Relaxed structures: Im-3m W(110) on R-3m PtCoO2(01-12)

10 cells of W(110) on 4 of PtCoO2(01-12), with [3-3-1] along [20-2-1]; the film is strained by +0.0% and −1.7% in the plane and +0.8% along its normal. The learned potential PET-MAD placed the film on the substrate, for up to three pairs of terminations. DFT then relaxed up to 6 Å on each side of the interface, with the rest of the substrate held and the rest of the film rigid, and the same atoms of each slab alone.

The interface (Co20O40Pt20W60), relaxed in r2SCAN+rVV10:
140
Lattice="2.8154 6.1582 0 -8.4461 6.1582 0 0 0 38.4" pbc="T T F"
O -1.406 2.413 7.522
O -7.036 8.571 7.522
O -4.221 8.571 7.522
O -1.406 8.571 7.522
Co -2.812 3.49 8.033
Co 0.003 3.489 8.033
Co -5.628 9.648 8.033
Co -2.813 9.648 8.033
Pt -7.037 6.692 8.077
Pt -4.222 6.692 8.077
Pt -1.406 6.692 8.077
Pt 1.409 6.692 8.077
O -4.221 4.723 8.489
O -1.405 4.723 8.489
O 1.41 4.722 8.489
O -4.221 10.881 8.489
O -2.815 3.092 9.837
O 0.001 3.092 9.837
O -5.63 9.25 9.837
O -2.815 9.25 9.837
Co -4.223 4.237 10.337
Co -1.407 4.237 10.337
Co 1.408 4.237 10.337
Co -4.223 10.395 10.337
Pt -0.001 1.155 10.381
Pt -5.632 7.313 10.381
Pt -2.816 7.313 10.381
Pt -0.001 7.313 10.381
O -5.63 5.376 10.875
O -2.815 5.376 10.875
O 0.001 5.376 10.875
O -5.63 11.535 10.875
O -4.222 3.728 12.165
O -1.407 3.728 12.165
O 1.409 3.728 12.165
O -4.222 9.886 12.165
Pt -1.408 1.792 12.687
Co -5.631 4.871 12.687
Co -2.815 4.871 12.687
Co 0 4.871 12.687
Pt -7.038 7.95 12.687
Pt -4.223 7.95 12.687
Pt -1.408 7.95 12.687
Co -5.631 11.029 12.687
O -7.038 6.021 13.214
O -4.222 6.023 13.211
O -1.409 6.022 13.213
O 1.407 6.021 13.213
O -5.634 4.364 14.506
O -2.816 4.367 14.505
O 0.002 4.376 14.511
O -5.631 10.532 14.511
Pt -2.822 2.427 15.003
Pt 0.003 2.441 15.015
Co -7.04 5.524 15.04
Co -4.226 5.517 15.033
Co -1.408 5.521 15.036
Co 1.41 5.531 15.038
Pt -5.627 8.594 15.016
Pt -2.818 8.58 15.009
O 0.001 0.518 15.527
O -5.629 6.668 15.545
O -0.008 6.672 15.549
O -2.817 6.662 15.563
O -4.244 4.979 16.842
O -1.4 5 16.859
O 1.426 5.042 16.881
O -4.233 11.176 16.887
Pt -1.421 3.082 17.366
Pt -4.188 9.239 17.39
Pt -1.412 9.214 17.352
Pt -7.002 9.286 17.404
Co -0.004 0.024 17.46
Co -5.637 6.124 17.452
Co -2.834 6.054 17.467
Co -0.002 6.111 17.452
O -7.025 7.328 17.834
O -1.45 1.151 17.858
O -4.212 7.255 17.893
O -1.478 7.226 18.033
W -3.038 4.091 19.701
W -1.854 1.625 19.782
W 0.009 3.497 19.765
W -6.151 4.646 19.758
W 2 5.244 19.785
W -1.134 5.944 19.783
W -4.238 6.487 19.753
W -7.291 7.088 19.797
W -2.19 8.415 19.814
W -5.352 9.03 19.817
W -0.431 1.289 22.001
W -1.557 3.762 21.999
W -4.646 4.365 21.983
W 0.426 5.595 21.993
W -2.678 6.202 22.013
W -5.778 6.814 22.018
W -0.706 8.07 21.989
W -3.804 8.654 22
W -6.907 9.275 22.018
W -4.924 11.123 21.994
W -1.97 1.588 24.249
W -1.128 5.9 24.25
W -2.253 8.361 24.244
W -0.003 3.433 24.252
W -3.098 4.045 24.253
W -6.196 4.656 24.25
W 1.967 5.281 24.252
W -4.222 6.505 24.253
W -7.319 7.12 24.258
W -5.351 8.974 24.255
W -0.428 1.276 26.502
W -1.554 3.739 26.502
W -4.651 4.355 26.502
W 0.417 5.587 26.502
W -2.68 6.202 26.502
W -5.777 6.818 26.502
W -0.71 8.05 26.502
W -3.807 8.666 26.502
W -6.903 9.281 26.502
W -4.933 11.129 26.502
W -1.974 1.582 28.743
W -0.003 3.429 28.743
W -3.1 4.045 28.743
W -6.197 4.661 28.743
W 1.967 5.277 28.743
W -1.129 5.893 28.743
W -4.226 6.508 28.743
W -7.323 7.124 28.743
W -2.256 8.356 28.743
W -5.353 8.972 28.743
W -0.42 1.271 30.912
W -1.546 3.734 30.912
W -4.643 4.35 30.912
W 0.424 5.581 30.912
W -2.673 6.197 30.912
W -5.769 6.813 30.912
W -0.702 8.045 30.912
W -3.799 8.661 30.912
W -6.896 9.276 30.912
W -4.925 11.124 30.912

The strained slab of Im-3m W(110) alone (W60), relaxed in r2SCAN+rVV10:
60
Lattice="2.8154 6.1582 0 -8.4461 6.1582 0 0 0 25.6" pbc="T T F"
W -1.989 1.594 7.239
W -0.018 3.441 7.239
W -3.115 4.057 7.239
W -6.212 4.673 7.239
W 1.952 5.289 7.239
W -1.144 5.905 7.239
W -4.241 6.52 7.239
W -7.338 7.136 7.239
W -2.271 8.368 7.239
W -5.367 8.984 7.239
W -0.443 1.286 9.418
W -1.569 3.749 9.418
W -4.666 4.365 9.418
W 0.402 5.597 9.418
W -2.695 6.213 9.418
W -5.792 6.828 9.418
W -0.724 8.06 9.418
W -3.821 8.676 9.418
W -6.918 9.292 9.418
W -4.947 11.139 9.418
W -1.992 1.594 11.681
W -0.021 3.442 11.681
W -3.118 4.058 11.68
W -6.215 4.673 11.681
W 1.95 5.289 11.68
W -1.147 5.905 11.681
W -4.244 6.521 11.681
W -7.341 7.137 11.681
W -2.273 8.368 11.681
W -5.37 8.984 11.68
W -0.444 1.287 13.928
W -1.57 3.75 13.928
W -4.667 4.366 13.928
W 0.401 5.597 13.928
W -2.696 6.213 13.928
W -5.793 6.829 13.928
W -0.725 8.061 13.928
W -3.822 8.677 13.928
W -6.919 9.292 13.928
W -4.948 11.14 13.928
W -1.99 1.593 16.169
W -0.019 3.44 16.169
W -3.116 4.056 16.169
W -6.213 4.672 16.169
W 1.952 5.288 16.169
W -1.145 5.903 16.169
W -4.242 6.519 16.169
W -7.339 7.135 16.169
W -2.271 8.367 16.169
W -5.368 8.982 16.169
W -0.436 1.282 18.338
W -1.562 3.745 18.338
W -4.659 4.361 18.338
W 0.408 5.592 18.338
W -2.688 6.208 18.338
W -5.785 6.824 18.338
W -0.718 8.056 18.338
W -3.814 8.671 18.338
W -6.911 9.287 18.338
W -4.941 11.135 18.338
